Relaxed structures: I41/amd Sn(101) on P63/mmc Zr(10-11)

4 cells of Sn(101) on 4 of Zr(10-11), with [10-1] along [1-210]; the film is strained by +0.3% and −2.6% in the plane and +1.6% along its normal. The learned potential PET-MAD placed the film on the substrate, for up to three pairs of terminations. DFT then relaxed up to 6 Å on each side of the interface, with the rest of the substrate held and the rest of the film rigid, and the same atoms of each slab alone.

The interface (Sn40Zr40), relaxed in r2SCAN+rVV10:
80
Lattice="-6.4726 0 0 0 -11.7091 0 0 0 38.4" pbc="T T F"
Zr -3.243 -10.428 7.334
Zr -0.006 -10.428 7.334
Zr -4.861 -4.574 7.334
Zr -1.624 -4.574 7.334
Zr -3.246 -7.198 7.723
Zr -0.01 -7.198 7.723
Zr -4.865 -1.343 7.723
Zr -1.628 -1.343 7.723
Zr -4.847 -9.186 9.605
Zr -1.61 -9.186 9.605
Zr -6.465 -3.331 9.605
Zr -3.228 -3.331 9.605
Zr -4.856 -6.021 10.096
Zr -1.62 -6.021 10.096
Zr -3.238 -0.166 10.096
Zr -0.002 -0.166 10.096
Zr -3.236 -7.857 12.128
Zr 0 -7.857 12.128
Zr -4.854 -2.002 12.128
Zr -1.618 -2.002 12.128
Zr -4.854 -10.561 12.538
Zr -1.618 -10.561 12.538
Zr -3.236 -4.706 12.538
Zr 0 -4.706 12.538
Zr -4.854 -6.526 14.619
Zr -1.613 -6.527 14.626
Zr -3.241 -0.67 14.631
Zr 0 -0.671 14.63
Zr -3.265 -9.244 14.932
Zr -0.017 -9.248 14.921
Zr -4.837 -3.393 14.917
Zr -1.588 -3.389 14.925
Zr -1.504 -10.999 17.035
Zr -0.125 -5.165 17.046
Zr -3.35 -5.13 17.025
Zr -4.726 -11.014 17.052
Zr -5.329 -7.954 17.389
Zr -2.075 -7.92 17.436
Zr -5.962 -2.111 17.4
Zr -2.73 -2.079 17.43
Sn -3.376 -9.731 19.442
Sn -0.171 -9.724 19.43
Sn -1.458 -3.892 19.424
Sn -4.673 -3.864 19.467
Sn -3.8 -6.717 19.654
Sn -0.41 -6.738 19.716
Sn -4.376 -0.876 19.68
Sn -1.012 -0.88 19.687
Sn -3.795 -9.676 22.416
Sn -0.28 -9.704 22.426
Sn -1.026 -3.827 22.362
Sn -4.518 -3.846 22.526
Sn -3.944 -0.933 22.536
Sn -0.843 -6.796 22.608
Sn -3.759 -6.721 22.566
Sn -1.027 -0.866 22.646
Sn -2.381 -9.679 25.077
Sn -5.617 -6.752 25.077
Sn -2.381 -3.824 25.077
Sn -5.617 -0.897 25.077
Sn -5.901 -9.68 25.682
Sn -2.665 -6.752 25.682
Sn -5.901 -3.825 25.682
Sn -2.665 -0.898 25.682
Sn -3.92 -9.681 28.058
Sn -0.684 -6.754 28.058
Sn -3.92 -3.827 28.058
Sn -0.684 -0.899 28.058
Sn -0.929 -9.682 28.424
Sn -4.165 -6.755 28.424
Sn -0.929 -3.827 28.424
Sn -4.165 -0.9 28.424
Sn -5.471 -9.68 30.778
Sn -2.234 -6.753 30.778
Sn -5.471 -3.826 30.778
Sn -2.234 -0.898 30.778
Sn -2.464 -9.681 31.121
Sn -5.701 -6.754 31.121
Sn -2.464 -3.827 31.121
Sn -5.701 -0.899 31.121

The strained slab of I41/amd Sn(101) alone (Sn40), relaxed in r2SCAN+rVV10:
40
Lattice="-6.4726 0 0 0 -11.7091 0 0 0 25.6" pbc="T T F"
Sn -5.643 -9.667 7.179
Sn -2.407 -6.739 7.179
Sn -5.643 -3.812 7.179
Sn -2.407 -0.885 7.179
Sn -2.698 -9.667 7.429
Sn -5.934 -6.739 7.429
Sn -2.698 -3.812 7.429
Sn -5.934 -0.885 7.429
Sn -0.835 -9.669 9.777
Sn -4.071 -6.742 9.777
Sn -0.835 -3.815 9.777
Sn -4.071 -0.888 9.777
Sn -4.319 -9.67 10.146
Sn -1.082 -6.742 10.146
Sn -4.319 -3.815 10.146
Sn -1.082 -0.888 10.146
Sn -2.357 -9.671 12.484
Sn -5.593 -6.744 12.484
Sn -2.357 -3.817 12.484
Sn -5.593 -0.889 12.484
Sn -5.878 -9.672 13.089
Sn -2.641 -6.745 13.089
Sn -5.878 -3.817 13.089
Sn -2.641 -0.89 13.089
Sn -3.897 -9.674 15.465
Sn -0.66 -6.746 15.465
Sn -3.897 -3.819 15.465
Sn -0.66 -0.892 15.465
Sn -0.905 -9.674 15.831
Sn -4.142 -6.747 15.831
Sn -0.905 -3.82 15.831
Sn -4.142 -0.892 15.831
Sn -5.447 -9.673 18.185
Sn -2.21 -6.745 18.185
Sn -5.447 -3.818 18.185
Sn -2.21 -0.891 18.185
Sn -2.441 -9.674 18.528
Sn -5.677 -6.746 18.528
Sn -2.441 -3.819 18.528
Sn -5.677 -0.892 18.528
